Relaxed structures from a DFT study of interstitial F at the threading screw (c-type) dislocation in GaN (P63mc)

They can include metastable forms and reference structures, such as a clean host or a free molecule. Learned potentials proposed many of the starting structures, and made any amorphous part.

The defect in the dipole's cell (FGa336N336, net moment 1 μB), relaxed in r2SCAN:
673
Lattice="17.5781 -19.2567 2.5678 20.6375 19.2567 -2.5087 0 0 10.3674" pbc="T T T"
N 16.972 10.524 -1.356
N 15.384 13.288 -1.424
N 20.147 10.543 -1.251
N 23.319 10.56 -1.301
N 24.896 13.334 -1.291
N 18.553 13.301 -1.208
N 21.724 13.321 -1.168
N 20.114 16.082 -0.963
N 23.289 16.096 -0.996
Ga 13.753 8.688 -0.933
Ga 26.523 8.737 -0.872
Ga 15.348 11.442 -0.825
Ga 15.349 5.942 -0.668
Ga 24.934 5.981 -0.66
Ga 16.946 8.694 -0.696
Ga 23.335 8.725 -0.661
Ga 24.925 11.482 -0.728
Ga 20.141 8.71 -0.602
Ga 18.54 11.448 -0.633
Ga 21.733 11.467 -0.602
Ga 16.936 14.194 -0.6
Ga 18.548 5.957 -0.514
Ga 21.742 5.972 -0.508
Ga 20.127 14.209 -0.475
Ga 23.319 14.225 -0.513
N 4.24 3.237 -0.251
Ga 16.961 3.209 -0.331
Ga 20.155 3.221 -0.278
Ga 23.342 3.237 -0.337
Ga 18.51 16.956 -0.267
Ga 21.698 16.965 -0.234
Ga 12.198 0.463 0.017
Ga 15.39 0.468 -0.01
Ga 18.576 0.47 0.003
Ga 21.752 0.48 0.012
Ga 24.905 0.507 -0.012
N 7.49 3.225 0.056
N 32.837 3.365 0.061
N 9.26 0.389 0.232
Ga 2.623 2.287 0.231
Ga 23.388 -2.268 0.374
Ga 5.821 2.285 0.351
Ga 34.422 2.29 0.41
Ga 13.828 -2.277 0.483
F 31.007 1.179 0.469
N 9.051 5.94 0.495
N 31.233 6.022 0.529
Ga 26.568 -2.249 0.595
N 29.484 3.413 0.736
N 10.62 8.691 0.681
Ga 24.979 -5.027 0.769
N 8.946 -3.137 0.779
N 10.738 3.207 0.802
N 29.652 8.764 0.762
N 7.43 -5.915 0.925
Ga 12.245 -5.012 0.914
Ga 10.634 -2.236 0.939
Ga 9.047 2.383 0.868
Ga 7.391 5.026 0.868
Ga 32.931 5.156 0.901
Ga 31.266 2.896 1.012
N 12.223 5.934 0.961
N 28.004 6.056 0.958
N 13.795 8.684 1.022
N 31.368 -3.173 1.086
Ga 8.985 7.769 1.14
N 26.465 8.769 1.082
N 15.395 11.425 1.129
Ga 10.652 -7.756 1.155
Ga 28.149 -5.023 1.159
N 24.892 11.512 1.227
N 5.81 -3.158 1.315
N 15.376 5.911 1.289
N 24.897 5.965 1.295
N 16.969 8.676 1.258
N 23.312 8.725 1.292
N 18.558 11.452 1.319
Ga 29.741 -7.804 1.421
Ga 9.062 -4.974 1.369
N 13.803 3.131 1.431
N 26.495 3.189 1.367
Ga 10.583 5.018 1.383
Ga 29.64 5.195 1.393
N 18.557 5.926 1.441
N 21.733 5.945 1.446
N 20.142 8.7 1.351
N 21.726 11.48 1.351
N 16.984 14.207 1.351
N 23.306 14.259 1.441
Ga 7.477 -7.759 1.509
N 34.522 -3.184 1.484
Ga 29.738 -2.206 1.514
Ga 12.165 7.777 1.523
N 20.14 14.234 1.478
Ga 31.327 -5.043 1.635
N 16.978 3.161 1.626
N 23.339 3.184 1.62
Ga 28.09 7.87 1.578
Ga 13.759 10.524 1.624
N 7.158 -0.367 1.661
N 28.258 0.388 1.709
N 20.161 3.175 1.678
Ga 26.513 10.595 1.729
N 18.555 16.994 1.685
N 21.712 17.004 1.72
Ga 5.874 -5.024 1.787
N 1.012 -0.407 1.847
N 4.156 -0.388 1.803
N 32.856 -0.378 1.827
Ga 26.518 5.072 1.845
Ga 15.35 7.773 1.826
Ga 15.374 13.241 1.808
Ga 7.394 -2.248 1.889
N 36.052 -0.406 1.9
N 15.418 0.394 1.945
Ga 28.138 2.336 1.885
Ga 13.754 5.022 1.859
Ga 24.927 7.821 1.862
Ga 16.954 10.516 1.875
Ga 23.333 10.564 1.928
Ga 24.924 13.33 1.938
N 12.252 0.288 1.973
N 18.595 0.417 1.958
N 21.782 0.424 1.969
N 24.979 0.419 1.951
Ga 12.231 2.218 2.049
Ga 18.548 7.783 1.989
Ga 21.741 7.802 2.002
Ga 20.144 10.54 1.979
Ga 18.549 13.274 2.02
Ga 32.895 -2.306 2.106
N 29.502 -0.307 2.094
Ga 16.954 5.036 2.09
Ga 23.338 5.06 2.093
Ga 21.733 13.302 2.061
Ga 4.244 -2.276 2.185
N 2.609 2.352 2.187
Ga 20.15 5.047 2.161
Ga 23.319 16.061 2.231
N 15.377 -16.023 2.326
N 18.598 -16.023 2.254
N 17.022 -2.334 2.277
N 20.214 -2.325 2.258
N 23.417 -2.324 2.333
Ga 8.802 0.344 2.307
Ga 15.385 2.287 2.312
Ga 24.947 2.317 2.292
N 5.798 2.38 2.3
Ga 20.128 16.039 2.264
N 13.84 -2.357 2.434
Ga 18.57 2.298 2.394
Ga 21.759 2.307 2.396
N 34.414 2.36 2.367
N 17.004 -13.283 2.513
N 20.209 -13.286 2.512
N 18.619 -5.066 2.483
N 21.815 -5.065 2.526
Ga 31.296 0.604 2.54
N 18.611 -10.545 2.61
N 17.019 -7.8 2.634
N 20.215 -7.806 2.614
N 15.424 -5.071 2.587
N 26.651 -2.342 2.573
Ga 2.591 0.462 2.586
Ga 5.71 0.474 2.582
N 23.421 -13.296 2.688
N 13.831 -13.223 2.672
N 21.815 -10.55 2.681
N 15.42 -10.524 2.694
N 23.414 -7.807 2.746
N 25.011 -5.057 2.724
Ga 17.011 -0.451 2.698
Ga 20.19 -0.445 2.699
Ga 23.378 -0.434 2.725
Ga 26.578 -0.429 2.732
Ga 34.462 0.445 2.663
Ga 37.641 0.451 2.66
Ga 17.001 -16.973 2.805
N 13.819 -7.798 2.805
Ga 13.848 -0.455 2.751
N 8.962 2.27 2.824
N 7.419 5.055 2.821
N 25.014 -10.563 2.908
N 12.209 -10.507 2.932
N 12.235 -5.079 2.866
N 10.68 -2.416 2.899
N 31.206 2.53 2.857
N 32.859 5.115 2.858
N 26.601 -7.816 3.02
Ga 18.621 -3.197 2.976
Ga 21.808 -3.192 3.007
Ga 4.195 3.209 2.975
Ga 15.424 -14.216 3.143
Ga 18.606 -14.222 3.065
Ga 21.789 -14.224 3.146
N 10.612 -7.751 3.112
N 28.202 -5.083 3.115
Ga 15.448 -3.202 3.068
Ga 10.717 -0.529 3.105
N 9.03 7.756 3.098
Ga 17.021 -11.463 3.246
Ga 20.202 -11.467 3.241
Ga 17.034 -5.95 3.206
Ga 20.212 -5.951 3.178
Ga 25.006 -3.173 3.171
Ga 18.617 -8.708 3.258
Ga 21.798 -8.711 3.318
Ga 23.392 -5.948 3.3
N 9.01 -4.979 3.329
Ga 7.373 3.175 3.268
Ga 32.909 3.244 3.342
N 10.628 4.965 3.344
N 29.62 5.104 3.343
Ga 23.382 -11.475 3.397
Ga 13.85 -11.417 3.41
Ga 15.441 -8.696 3.351
N 29.787 -7.815 3.378
Ga 13.858 -5.958 3.39
Ga 12.305 -3.229 3.367
Ga 24.973 -8.723 3.526
N 7.43 -7.736 3.467
N 29.939 -2.495 3.463
N 12.207 7.741 3.481
N 28.063 7.832 3.533
Ga 12.245 -8.675 3.586
Ga 26.557 -5.967 3.582
N 31.423 -5.107 3.587
N 13.795 10.512 3.58
Ga 10.655 -11.411 3.715
Ga 10.657 -5.915 3.735
N 5.842 -4.97 3.745
Ga 28.197 -3.25 3.669
Ga 8.979 5.916 3.719
N 26.486 10.583 3.684
N 7.427 -2.165 3.847
N 27.984 2.283 3.834
N 13.8 4.98 3.816
N 26.469 5.055 3.802
Ga 31.295 5.986 3.752
N 15.382 7.753 3.782
N 24.9 7.809 3.816
N 16.974 10.52 3.827
N 15.388 13.278 3.76
Ga 9.063 -8.664 3.919
Ga 28.152 -8.726 3.851
N 18.561 7.771 3.942
Ga 10.573 8.686 3.909
N 20.148 10.541 3.932
N 23.317 10.564 3.883
N 24.895 13.338 3.893
Ga 29.755 -5.982 4
Ga 9.079 -3.153 3.983
N 33.006 -2.287 4.044
N 12.244 2.176 3.993
Ga 10.565 3.133 3.995
Ga 29.637 3.27 3.958
N 16.973 5.006 4.045
N 23.314 5.038 4.046
N 21.733 7.79 3.955
Ga 29.702 8.746 3.991
N 18.561 13.292 3.972
N 21.726 13.321 4.015
N 4.251 -2.228 4.14
Ga 29.75 -0.699 4.116
N 20.148 5.023 4.114
Ga 7.476 -5.913 4.154
N 24.888 2.285 4.245
Ga 12.156 5.923 4.189
Ga 28.096 6.011 4.206
N 20.121 16.078 4.22
N 23.291 16.097 4.188
Ga 31.41 -3.326 4.349
N 15.388 2.246 4.266
N 18.566 2.263 4.348
Ga 13.753 8.686 4.251
Ga 26.515 8.75 4.317
N 21.738 2.274 4.35
Ga 15.351 11.435 4.361
Ga 5.893 -3.167 4.54
N 2.639 0.502 4.538
N 5.844 0.536 4.515
Ga 15.348 5.942 4.516
Ga 24.923 5.992 4.525
Ga 16.946 8.691 4.488
Ga 23.33 8.729 4.523
Ga 18.543 11.444 4.549
Ga 24.922 11.487 4.458
N 31.327 0.413 4.58
N 34.512 0.494 4.61
N 37.671 0.493 4.614
Ga 26.515 3.259 4.596
Ga 20.141 8.709 4.581
Ga 21.732 11.468 4.582
Ga 16.946 14.181 4.579
Ga 34.537 -3.248 4.704
N 13.779 -0.504 4.707
N 16.982 -0.488 4.652
N 20.164 -0.482 4.653
N 23.318 -0.481 4.678
N 26.399 -0.488 4.688
Ga 13.746 3.196 4.654
Ga 18.547 5.957 4.67
Ga 21.738 5.974 4.676
Ga 20.129 14.207 4.709
Ga 23.319 14.226 4.671
N 16.992 -16.914 4.762
Ga 23.333 3.241 4.848
N 18.603 -3.224 4.931
Ga 7.503 -0.399 4.901
Ga 28.009 0.504 4.905
N 4.243 3.237 4.932
Ga 16.959 3.209 4.853
Ga 20.151 3.222 4.906
Ga 18.517 16.946 4.919
Ga 21.701 16.965 4.95
N 18.599 -14.175 5.019
N 15.396 -3.225 5.024
N 21.805 -3.226 4.963
Ga 32.908 -0.518 4.986
Ga 4.252 -0.447 5.037
N 15.4 -14.174 5.099
N 21.796 -14.17 5.099
N 20.212 -5.965 5.133
N 25.009 -3.229 5.131
Ga 1.052 -0.461 5.075
Ga 36.083 -0.479 5.129
N 10.463 -0.401 5.086
N 17.005 -11.438 5.2
N 20.206 -11.441 5.194
N 18.61 -8.702 5.212
N 17.008 -5.96 5.16
Ga 12.198 0.464 5.201
Ga 15.388 0.468 5.173
Ga 18.573 0.47 5.186
Ga 21.744 0.481 5.196
Ga 24.886 0.51 5.173
N 7.491 3.224 5.239
N 15.408 -8.69 5.305
N 21.812 -8.71 5.272
N 23.415 -5.973 5.256
N 13.799 -5.95 5.347
N 12.168 -3.196 5.331
N 32.84 3.228 5.278
N 23.406 -11.458 5.351
N 13.81 -11.418 5.365
N 9.261 0.389 5.416
Ga 2.627 2.286 5.415
Ga 15.408 -16.058 5.543
Ga 18.593 -16.051 5.481
N 12.202 -8.68 5.542
N 25.008 -8.735 5.482
N 26.605 -5.987 5.539
Ga 17.012 -2.28 5.507
Ga 20.198 -2.278 5.485
Ga 5.823 2.284 5.535
N 28.215 -3.226 5.62
Ga 23.382 -2.269 5.556
Ga 34.478 2.249 5.597
Ga 17.013 -13.298 5.742
Ga 20.191 -13.298 5.741
N 10.611 -11.429 5.671
N 10.592 -5.919 5.695
Ga 18.615 -5.031 5.714
Ga 13.828 -2.276 5.667
N 9.05 5.937 5.678
N 31.243 5.979 5.705
Ga 18.609 -10.542 5.84
N 28.198 -8.743 5.808
Ga 20.206 -7.788 5.844
Ga 15.431 -5.029 5.818
Ga 21.799 -5.032 5.755
Ga 26.554 -2.255 5.774
Ga 13.849 -13.27 5.918
Ga 23.373 -13.31 5.914
Ga 15.434 -10.529 5.93
Ga 21.792 -10.548 5.91
N 9.021 -8.677 5.875
Ga 17.024 -7.781 5.866
Ga 24.976 -5.032 5.95
Ga 31.284 2.226 5.863
N 29.627 3.207 5.906
N 10.619 8.683 5.865
N 29.662 8.742 5.946
Ga 13.838 -7.774 6.037
Ga 23.388 -7.795 5.975
N 29.795 -5.974 5.957
N 8.946 -3.134 5.963
N 10.738 3.206 5.986
Ga 24.975 -10.568 6.135
N 7.429 -5.911 6.11
Ga 12.246 -5.01 6.099
Ga 10.634 -2.235 6.123
Ga 9.048 2.382 6.052
Ga 7.39 5.024 6.052
Ga 32.885 5.037 6.086
N 12.223 5.932 6.145
Ga 12.245 -10.518 6.163
Ga 26.561 -7.809 6.246
N 28.079 5.969 6.159
N 13.796 8.679 6.206
Ga 10.652 -7.751 6.34
Ga 28.136 -5.051 6.337
N 31.399 -3.198 6.273
Ga 8.983 7.765 6.323
N 26.49 8.738 6.271
N 15.396 11.416 6.313
N 16.971 8.672 6.442
N 24.901 11.501 6.412
N 5.811 -3.156 6.499
N 15.377 5.909 6.473
N 24.917 5.951 6.481
N 20.148 8.694 6.535
N 23.322 8.718 6.477
N 18.565 11.439 6.502
N 21.731 11.476 6.536
N 16.999 14.171 6.53
Ga 29.742 -7.808 6.606
Ga 9.063 -4.971 6.553
Ga 29.695 -2.312 6.622
N 13.803 3.13 6.615
N 26.527 3.162 6.558
Ga 10.583 5.016 6.567
Ga 29.728 5.029 6.553
N 18.56 5.924 6.625
N 21.741 5.941 6.63
N 23.31 14.255 6.625
Ga 7.476 -7.754 6.694
N 34.549 -3.207 6.653
Ga 12.165 7.774 6.707
N 20.143 14.231 6.663
Ga 31.333 -5.058 6.834
N 7.159 -0.366 6.846
N 16.979 3.16 6.81
N 23.348 3.179 6.805
Ga 28.12 7.814 6.756
Ga 13.759 10.518 6.808
N 32.935 -0.428 6.932
N 28.217 0.34 6.874
N 20.164 3.174 6.862
Ga 26.524 10.575 6.911
N 18.551 16.989 6.875
N 21.713 17.004 6.904
Ga 5.874 -5.021 6.971
N 1.017 -0.408 7.031
N 4.158 -0.387 6.987
Ga 13.755 5.02 7.043
Ga 26.542 5.049 7.027
Ga 15.351 7.771 7.01
Ga 24.937 7.809 7.046
Ga 15.374 13.234 6.99
Ga 7.394 -2.246 7.073
N 36.066 -0.417 7.091
N 15.417 0.393 7.129
N 18.594 0.416 7.142
N 24.978 0.408 7.137
Ga 28.165 2.278 7.066
Ga 16.956 10.511 7.058
Ga 23.338 10.558 7.112
Ga 24.929 13.324 7.121
N 29.48 -0.372 7.168
N 12.252 0.287 7.157
N 21.78 0.423 7.154
Ga 12.232 2.217 7.233
Ga 18.551 7.781 7.173
Ga 21.746 7.797 7.187
Ga 20.15 10.532 7.164
Ga 18.559 13.257 7.205
Ga 21.737 13.299 7.245
Ga 32.933 -2.334 7.27
Ga 16.956 5.035 7.274
Ga 20.154 5.046 7.345
Ga 23.348 5.055 7.277
N 18.605 -16.022 7.436
Ga 4.245 -2.275 7.369
N 20.209 -2.326 7.441
N 2.612 2.352 7.371
Ga 20.13 16.039 7.448
Ga 23.319 16.06 7.415
N 15.396 -16.025 7.502
N 17.019 -2.335 7.461
N 23.405 -2.328 7.515
Ga 8.803 0.345 7.492
Ga 15.386 2.286 7.496
Ga 24.956 2.308 7.475
N 5.8 2.381 7.485
N 13.839 -2.358 7.619
Ga 18.572 2.298 7.578
Ga 21.763 2.306 7.581
N 34.441 2.334 7.558
N 17 -13.286 7.697
N 20.208 -13.287 7.696
N 18.615 -5.069 7.667
N 21.808 -5.067 7.71
Ga 31.33 0.373 7.674
N 18.607 -10.547 7.794
N 17.014 -7.807 7.819
N 20.211 -7.809 7.798
N 15.422 -5.074 7.771
N 26.623 -2.362 7.753
Ga 34.464 0.422 7.845
Ga 2.594 0.462 7.77
Ga 5.712 0.475 7.767
Ga 37.647 0.45 7.842
N 13.799 -13.276 7.871
N 23.42 -13.3 7.871
N 21.812 -10.553 7.864
N 15.408 -10.541 7.882
N 23.408 -7.813 7.93
N 24.998 -5.07 7.906
Ga 13.848 -0.456 7.935
Ga 17.01 -0.452 7.882
Ga 20.188 -0.446 7.884
Ga 23.374 -0.438 7.909
Ga 26.568 -0.448 7.929
N 31.246 2.266 7.941
Ga 17.014 -16.976 7.987
N 13.816 -7.805 7.99
N 8.963 2.27 8.009
N 7.419 5.055 8.005
N 32.844 5.067 8.033
N 25.009 -10.573 8.09
N 12.205 -10.523 8.117
N 12.234 -5.083 8.05
N 10.68 -2.418 8.083
Ga 18.605 -14.222 8.248
N 26.587 -7.843 8.201
Ga 18.618 -3.199 8.16
Ga 21.8 -3.194 8.191
Ga 4.196 3.21 8.159
Ga 15.421 -14.226 8.329
Ga 21.788 -14.226 8.33
N 10.612 -7.76 8.297
N 28.161 -5.157 8.29
Ga 15.447 -3.204 8.252
Ga 10.717 -0.531 8.289
N 9.03 7.757 8.281
Ga 17.017 -11.468 8.431
Ga 20.199 -11.469 8.424
Ga 18.614 -8.711 8.443
Ga 17.03 -5.955 8.39
Ga 20.207 -5.953 8.363
Ga 24.983 -3.185 8.355
Ga 15.434 -8.709 8.536
Ga 21.793 -8.714 8.502
Ga 23.382 -5.955 8.484
N 9.011 -4.983 8.513
N 29.827 -2.692 8.526
Ga 7.374 3.176 8.452
Ga 32.85 3.173 8.451
N 10.628 4.965 8.528
N 29.657 5.01 8.512
Ga 13.834 -11.453 8.593
Ga 23.378 -11.48 8.581
N 29.785 -7.829 8.561
Ga 13.856 -5.963 8.575
Ga 12.304 -3.232 8.551
Ga 24.962 -8.738 8.711
N 7.435 -7.745 8.651
N 12.206 7.742 8.665
N 28.076 7.801 8.71
Ga 12.243 -8.689 8.77
Ga 26.526 -6.006 8.773
N 31.416 -5.129 8.78
N 13.794 10.515 8.765
Ga 10.657 -11.451 8.897
Ga 10.657 -5.921 8.919
N 5.844 -4.974 8.928
Ga 28.109 -3.343 8.852
Ga 8.979 5.917 8.903
Ga 31.294 5.956 8.93
N 26.491 10.572 8.865
Ga 28.148 -8.735 9.034
N 7.427 -2.167 9.031
N 28.014 2.224 9.034
N 13.8 4.98 9
N 26.482 5.029 8.982
N 15.382 7.754 8.966
N 24.906 7.798 9
Ga 9.066 -8.681 9.102
Ga 29.583 -0.925 9.134
N 18.561 7.772 9.126
N 21.735 7.789 9.139
Ga 10.573 8.687 9.093
Ga 29.745 -5.997 9.182
Ga 9.079 -3.156 9.167
N 33.042 -2.391 9.207
N 12.244 2.175 9.177
Ga 10.565 3.133 9.178
Ga 29.674 3.175 9.153
N 16.974 5.006 9.229
N 23.32 5.034 9.229
Ga 29.704 8.734 9.171
Ga 7.478 -5.92 9.337
N 4.252 -2.229 9.324
N 20.15 5.022 9.298
N 31.369 -0.459 9.352
N 15.389 2.245 9.45
N 24.898 2.278 9.425
Ga 12.156 5.923 9.372
Ga 28.114 5.974 9.37
Ga 31.375 -3.321 9.507
N 18.569 2.263 9.532
N 21.743 2.273 9.534
Ga 5.893 -3.17 9.724
N 2.634 0.502 9.723
N 5.842 0.535 9.699
N 16.984 -0.489 9.836
N 20.169 -0.482 9.838
N 34.461 0.493 9.809
N 37.658 0.495 9.798
Ga 13.747 3.196 9.838
Ga 26.534 3.237 9.778
N 16.997 -16.916 9.946
Ga 34.557 -3.297 9.893
N 13.78 -0.505 9.891
N 23.332 -0.482 9.862
N 26.439 -0.478 9.891
N 18.604 -3.224 10.115
N 21.809 -3.225 10.148
Ga 7.501 -0.4 10.084
Ga 28.083 0.487 10.114
N 18.6 -14.175 10.203
N 15.396 -3.226 10.208
Ga 32.957 -0.603 10.249
Ga 4.249 -0.447 10.22
N 15.402 -14.182 10.284
N 21.796 -14.169 10.283
N 17.008 -5.961 10.344
N 20.213 -5.965 10.317
N 25.018 -3.226 10.316
Ga 1.044 -0.46 10.259
Ga 36.07 -0.473 10.31
N 10.463 -0.402 10.27
N 17.004 -11.44 10.384
N 20.205 -11.44 10.377
N 18.609 -8.702 10.396
N 23.417 -5.971 10.44
N 23.406 -11.457 10.535
N 13.804 -11.435 10.545
N 15.406 -8.696 10.489
N 21.812 -8.709 10.456
N 13.798 -5.953 10.531
N 12.168 -3.197 10.514
Ga 15.409 -16.065 10.733
Ga 18.594 -16.051 10.665
N 12.201 -8.689 10.726
N 25.01 -8.732 10.668
N 26.61 -5.979 10.731
Ga 17.013 -2.28 10.69
Ga 20.201 -2.278 10.669
N 28.239 -3.197 10.82
Ga 17.011 -13.3 10.926
Ga 20.191 -13.297 10.925
N 10.611 -11.454 10.854
N 10.592 -5.923 10.878
Ga 18.615 -5.031 10.897
Ga 21.8 -5.032 10.94
Ga 18.608 -10.542 11.024
N 28.197 -8.742 10.992
Ga 17.023 -7.784 11.049
Ga 20.206 -7.788 11.028
Ga 15.43 -5.03 11.002
Ga 13.834 -13.295 11.083
Ga 23.374 -13.308 11.098
Ga 15.428 -10.537 11.109
Ga 21.792 -10.547 11.094
N 9.022 -8.687 11.058
N 29.791 -5.973 11.14
Ga 13.837 -7.778 11.22
Ga 23.39 -7.793 11.159
Ga 24.976 -10.566 11.32
Ga 12.242 -10.53 11.343
Ga 26.565 -7.802 11.433
